Relaxed structures: I4/mmm Ca2ZnN2(001) on F-43m InP(100)

5 cells of Ca2ZnN2(001) on 4 of InP(100), with [120] along [01-1]; the film is strained by +4.5% and +4.5% in the plane and −1.5% along its normal. The learned potential PET-MAD placed the film on the substrate, for up to three pairs of terminations. DFT then relaxed up to 6 Å on each side of the interface, with the rest of the substrate held and the rest of the film rigid, and the same atoms of each slab alone.

The interface (40 Ca, 32 In, 40 N, 32 P and 20 Zn atoms), relaxed in r2SCAN+rVV10:
164
Lattice="0 8.3241 0 -8.3241 0 0 0 0 61.44" pbc="T T F"
P -4.158 2.026 6.849
P -8.32 6.188 6.849
In -5.768 2.087 8.671
In -2.56 2.091 8.681
In -1.606 6.25 8.671
In -6.722 6.253 8.681
P -6.248 0.008 10.083
P -2.081 0.005 10.079
P -6.243 4.167 10.079
P -2.086 4.17 10.083
In -0.003 0.025 11.578
In -0.002 4.137 11.574
In -4.165 4.187 11.578
In -4.164 8.3 11.574
P -4.162 2.081 13.042
P 0 2.081 13.042
P -4.162 6.243 13.042
P 0 6.243 13.042
In -6.243 2.081 14.514
In -2.081 2.081 14.514
In -6.243 6.243 14.514
In -2.081 6.243 14.514
P -6.243 0 15.985
P -2.081 0 15.985
P -6.243 4.162 15.985
P -2.081 4.162 15.985
In -4.162 0 17.457
In 0 0 17.457
In -4.162 4.162 17.457
In 0 4.162 17.457
P -4.162 2.081 18.928
P 0 2.081 18.928
P -4.162 6.243 18.928
P 0 6.243 18.928
In -6.243 2.081 20.4
In -2.081 2.081 20.4
In -6.243 6.243 20.4
In -2.081 6.243 20.4
P -6.243 0 21.871
P -2.081 0 21.871
P -6.243 4.162 21.871
P -2.081 4.162 21.871
In -4.162 0 23.343
In 0 0 23.343
In -4.162 4.162 23.343
In 0 4.162 23.343
P -4.162 2.081 24.814
P 0 2.081 24.814
P -4.162 6.243 24.814
P 0 6.243 24.814
In -6.235 2.111 26.288
In -2.083 2.075 26.294
In -6.261 6.287 26.289
In -2.067 6.258 26.263
P -6.241 4.193 27.746
P -2.074 4.18 27.725
P -6.169 0.051 27.843
P -2.201 8.303 27.786
In -0.047 8.246 29.123
In -0.008 4.114 29.235
In -4.203 7.269 29.204
In -4.136 3.978 29.282
P -0.924 1.825 30.764
P -7.51 6.381 30.788
Ca -6.448 1.06 31.823
Ca -2.016 7.17 31.863
Ca -3.484 2.571 32.045
Ca -4.939 5.536 31.992
N -4.215 0.013 32.298
Ca -0.075 4.107 32.306
N -0.423 1.664 32.387
N -5.858 3.324 32.444
N -2.613 4.867 32.442
N -8.046 6.556 32.399
Zn -4.228 8.272 34.127
Zn -0.875 1.562 34.155
Zn -5.882 3.273 34.246
Zn -2.569 4.911 34.243
Zn -7.551 6.636 34.157
N -0.897 1.575 35.956
N -2.532 4.926 36.047
N -7.526 6.6 35.957
N -4.213 8.244 35.963
N -5.889 3.25 36.05
Ca -6.678 0.765 36.178
Ca -3.391 2.421 36.185
Ca -0.05 4.093 36.207
Ca -5.037 5.763 36.184
Ca -1.75 7.415 36.178
Ca -0.882 1.593 38.323
Ca -5.876 3.258 38.323
Ca -2.547 4.923 38.323
Ca -7.541 6.588 38.323
Ca -4.211 8.252 38.323
N -6.714 0.759 38.517
N -3.384 2.424 38.517
N -0.054 4.088 38.517
N -5.049 5.753 38.517
N -1.719 7.418 38.517
Zn -6.711 0.76 40.338
Zn -3.382 2.425 40.338
Zn -0.052 4.09 40.338
Zn -5.046 5.754 40.338
Zn -1.717 7.419 40.338
N -6.712 0.76 42.159
N -3.382 2.425 42.159
N -0.053 4.09 42.159
N -5.047 5.755 42.159
N -1.718 7.419 42.159
Ca -0.882 1.593 42.354
Ca -5.876 3.258 42.354
Ca -2.546 4.923 42.354
Ca -7.541 6.588 42.354
Ca -4.211 8.252 42.354
Ca -6.709 0.761 44.493
Ca -3.379 2.425 44.493
Ca -0.049 4.09 44.493
Ca -5.044 5.755 44.493
Ca -1.714 7.42 44.493
N -0.887 1.591 44.686
N -5.881 3.256 44.686
N -2.552 4.921 44.686
N -7.546 6.586 44.686
N -4.217 8.251 44.686
Zn -0.884 1.592 46.508
Zn -5.879 3.257 46.508
Zn -2.549 4.922 46.508
Zn -7.544 6.587 46.508
Zn -4.214 8.252 46.508
N -0.885 1.592 48.329
N -5.879 3.257 48.329
N -2.55 4.922 48.329
N -7.544 6.587 48.329
N -4.215 8.252 48.329
Ca -6.708 0.761 48.523
Ca -3.379 2.425 48.523
Ca -0.049 4.09 48.523
Ca -5.044 5.755 48.523
Ca -1.714 7.42 48.523
Ca -0.882 1.592 50.642
Ca -5.876 3.257 50.642
Ca -2.546 4.922 50.642
Ca -7.541 6.587 50.642
Ca -4.211 8.252 50.642
N -6.709 0.757 50.835
N -3.379 2.422 50.835
N -0.05 4.087 50.835
N -5.044 5.752 50.835
N -1.715 7.417 50.835
Zn -6.705 0.761 52.652
Zn -3.375 2.426 52.652
Zn -0.046 4.091 52.652
Zn -5.04 5.756 52.652
Zn -1.71 7.421 52.652
N -6.707 0.762 54.477
N -3.377 2.427 54.477
N -0.047 4.092 54.477
N -5.042 5.756 54.477
N -1.712 7.421 54.477
Ca -0.871 1.593 54.674
Ca -5.866 3.258 54.674
Ca -2.536 4.922 54.674
Ca -7.531 6.587 54.674
Ca -4.201 8.252 54.674

The strained slab of I4/mmm Ca2ZnN2(001) alone (40 Ca, 40 N and 20 Zn atoms), relaxed in r2SCAN+rVV10:
100
Lattice="0 8.3241 0 -8.3241 0 0 0 0 35.84" pbc="T T F"
Ca -6.694 0.757 6.685
Ca -3.364 2.422 6.685
Ca -0.034 4.088 6.685
Ca -5.027 5.751 6.685
Ca -1.7 7.419 6.685
N -0.888 1.587 6.852
N -5.883 3.252 6.853
N -2.554 4.917 6.853
N -7.548 6.582 6.853
N -4.216 8.247 6.852
Zn -0.871 1.59 8.676
Zn -5.866 3.254 8.676
Zn -2.537 4.919 8.676
Zn -7.531 6.584 8.676
Zn -4.201 8.249 8.676
N -0.862 1.59 10.494
N -5.856 3.255 10.494
N -2.527 4.92 10.494
N -7.521 6.585 10.494
N -4.192 8.25 10.494
Ca -6.691 0.757 10.691
Ca -3.361 2.422 10.691
Ca -0.032 4.087 10.691
Ca -5.026 5.751 10.691
Ca -1.696 7.416 10.691
Ca -0.862 1.591 12.821
Ca -5.856 3.255 12.821
Ca -2.527 4.92 12.821
Ca -7.521 6.585 12.821
Ca -4.191 8.25 12.821
N -6.694 0.756 13.014
N -3.364 2.421 13.014
N -0.035 4.086 13.014
N -5.029 5.751 13.014
N -1.699 7.416 13.014
Zn -6.691 0.757 14.836
Zn -3.362 2.422 14.836
Zn -0.032 4.087 14.836
Zn -5.027 5.752 14.836
Zn -1.697 7.417 14.836
N -6.692 0.758 16.657
N -3.362 2.422 16.657
N -0.033 4.087 16.657
N -5.027 5.752 16.657
N -1.698 7.417 16.657
Ca -0.862 1.591 16.852
Ca -5.856 3.256 16.852
Ca -2.527 4.92 16.852
Ca -7.521 6.585 16.852
Ca -4.191 8.25 16.852
Ca -6.689 0.758 18.991
Ca -3.359 2.423 18.991
Ca -0.029 4.088 18.991
Ca -5.024 5.753 18.991
Ca -1.694 7.418 18.991
N -0.867 1.589 19.184
N -5.861 3.254 19.184
N -2.532 4.918 19.184
N -7.526 6.583 19.184
N -4.197 8.248 19.184
Zn -0.865 1.59 21.006
Zn -5.859 3.255 21.006
Zn -2.529 4.919 21.006
Zn -7.524 6.584 21.006
Zn -4.194 8.249 21.006
N -0.865 1.59 22.827
N -5.86 3.255 22.827
N -2.53 4.92 22.827
N -7.524 6.585 22.827
N -4.195 8.249 22.827
Ca -6.689 0.758 23.021
Ca -3.359 2.423 23.021
Ca -0.029 4.088 23.021
Ca -5.024 5.753 23.021
Ca -1.694 7.418 23.021
Ca -0.862 1.59 25.14
Ca -5.856 3.255 25.14
Ca -2.527 4.92 25.14
Ca -7.521 6.585 25.14
Ca -4.191 8.249 25.14
N -6.689 0.755 25.333
N -3.359 2.42 25.333
N -0.03 4.085 25.333
N -5.024 5.749 25.333
N -1.695 7.414 25.333
Zn -6.685 0.759 27.15
Zn -3.355 2.424 27.15
Zn -0.026 4.089 27.15
Zn -5.02 5.753 27.15
Zn -1.69 7.418 27.15
N -6.687 0.76 28.975
N -3.357 2.424 28.975
N -0.028 4.089 28.975
N -5.022 5.754 28.975
N -1.692 7.419 28.975
Ca -0.852 1.59 29.172
Ca -5.846 3.255 29.172
Ca -2.516 4.92 29.172
Ca -7.511 6.585 29.172
Ca -4.181 8.25 29.172

The interface (40 Ca, 32 In, 40 N, 32 P and 20 Zn atoms), relaxed in r2SCAN+rVV10:
164
Lattice="0 8.3241 0 -8.3241 0 0 0 0 60.48" pbc="T T F"
In -0.001 0.005 7.11
In -4.163 4.167 7.11
P -4.161 1.784 7.315
P 0.001 2.387 7.317
P -8.323 5.946 7.315
P -4.161 6.549 7.317
In -6.242 2.08 8.87
In -2.084 2.08 8.871
In -6.246 6.242 8.871
In -2.08 6.242 8.87
P -6.236 4.16 10.359
P -2.088 4.161 10.358
P -6.25 8.323 10.358
P -2.074 8.322 10.359
In -4.162 0 11.822
In 0 0 11.822
In -4.162 4.162 11.822
In 0 4.162 11.822
P -4.162 2.081 13.293
P 0 2.081 13.293
P -4.162 6.243 13.293
P 0 6.243 13.293
In -6.243 2.081 14.765
In -2.081 2.081 14.765
In -6.243 6.243 14.765
In -2.081 6.243 14.765
P -6.243 0 16.236
P -2.081 0 16.236
P -6.243 4.162 16.236
P -2.081 4.162 16.236
In -4.162 0 17.708
In 0 0 17.708
In -4.162 4.162 17.708
In 0 4.162 17.708
P -4.162 2.081 19.179
P 0 2.081 19.179
P -4.162 6.243 19.179
P 0 6.243 19.179
In -6.243 2.081 20.651
In -2.081 2.081 20.651
In -6.243 6.243 20.651
In -2.081 6.243 20.651
P -6.243 0 22.122
P -2.081 0 22.122
P -6.243 4.162 22.122
P -2.081 4.162 22.122
In -4.162 0 23.594
In 0 0 23.594
In -4.162 4.162 23.594
In 0 4.162 23.594
P -8.252 2.096 25.078
P -4.232 2.066 25.076
P -8.249 6.231 25.053
P -4.232 6.254 25.052
In -2.083 2.088 26.422
In -2.076 6.252 26.378
In -6.24 2.066 26.713
In -6.241 6.23 26.663
P -1.413 0.007 27.844
P -2.744 4.187 27.837
P -6.405 4.177 28.233
P -6.078 8.273 28.235
In -0.554 4.382 28.876
In -3.603 8.034 28.862
Ca -4.198 5.048 30.446
Ca -0.008 7.337 30.447
Ca -2.079 2.011 30.764
N -3.092 8.008 30.937
Ca -6.944 3.497 31.033
N -1.019 4.289 30.951
Ca -5.536 0.413 31.067
N -7.925 1.197 31.202
N -4.553 2.816 31.19
N -6.231 6.224 31.167
Zn -1.131 4.48 32.78
Zn -3.001 7.784 32.768
Zn -7.966 1.138 32.996
Zn -4.505 2.807 32.986
Zn -6.238 6.144 32.959
N -1.239 4.461 34.605
N -2.9 7.765 34.595
N -7.906 1.109 34.791
N -4.553 2.782 34.785
N -6.233 6.1 34.773
Ca -5.415 0.284 34.928
Ca -2.071 1.954 34.902
Ca -7.041 3.632 34.925
Ca -3.736 5.286 34.877
Ca -0.4 6.945 34.88
Ca -7.893 1.12 37.046
Ca -4.564 2.785 37.046
Ca -1.234 4.45 37.046
Ca -6.229 6.115 37.046
Ca -2.899 7.779 37.046
N -5.401 0.286 37.24
N -2.072 1.951 37.24
N -7.066 3.616 37.24
N -3.736 5.28 37.24
N -0.407 6.945 37.24
Zn -5.399 0.287 39.061
Zn -2.069 1.952 39.061
Zn -7.064 3.617 39.061
Zn -3.734 5.282 39.061
Zn -0.404 6.946 39.061
N -5.399 0.287 40.882
N -2.07 1.952 40.882
N -7.064 3.617 40.882
N -3.735 5.282 40.882
N -0.405 6.947 40.882
Ca -7.893 1.12 41.077
Ca -4.564 2.785 41.077
Ca -1.234 4.45 41.077
Ca -6.228 6.115 41.077
Ca -2.899 7.78 41.077
Ca -5.396 0.288 43.216
Ca -2.067 1.953 43.216
Ca -7.061 3.617 43.216
Ca -3.731 5.282 43.216
Ca -0.402 6.947 43.216
N -7.898 1.119 43.41
N -4.569 2.783 43.41
N -1.239 4.448 43.41
N -6.234 6.113 43.41
N -2.904 7.778 43.41
Zn -7.896 1.119 45.231
Zn -4.566 2.784 45.231
Zn -1.237 4.449 45.231
Zn -6.231 6.114 45.231
Zn -2.901 7.779 45.231
N -7.897 1.12 47.052
N -4.567 2.784 47.052
N -1.237 4.449 47.052
N -6.232 6.114 47.052
N -2.902 7.779 47.052
Ca -5.396 0.288 47.247
Ca -2.066 1.953 47.247
Ca -7.061 3.618 47.247
Ca -3.731 5.282 47.247
Ca -0.402 6.947 47.247
Ca -7.893 1.12 49.365
Ca -4.564 2.784 49.365
Ca -1.234 4.449 49.365
Ca -6.229 6.114 49.365
Ca -2.899 7.779 49.365
N -5.396 0.284 49.558
N -2.067 1.949 49.558
N -7.061 3.614 49.558
N -3.732 5.279 49.558
N -0.402 6.944 49.558
Zn -5.392 0.289 51.375
Zn -2.063 1.954 51.375
Zn -7.057 3.618 51.375
Zn -3.728 5.283 51.375
Zn -0.398 6.948 51.375
N -5.394 0.289 53.201
N -2.064 1.954 53.201
N -7.059 3.619 53.201
N -3.729 5.284 53.201
N -0.4 6.949 53.201
Ca -7.883 1.12 53.397
Ca -4.553 2.785 53.397
Ca -1.224 4.45 53.397
Ca -6.218 6.114 53.397
Ca -2.889 7.779 53.397
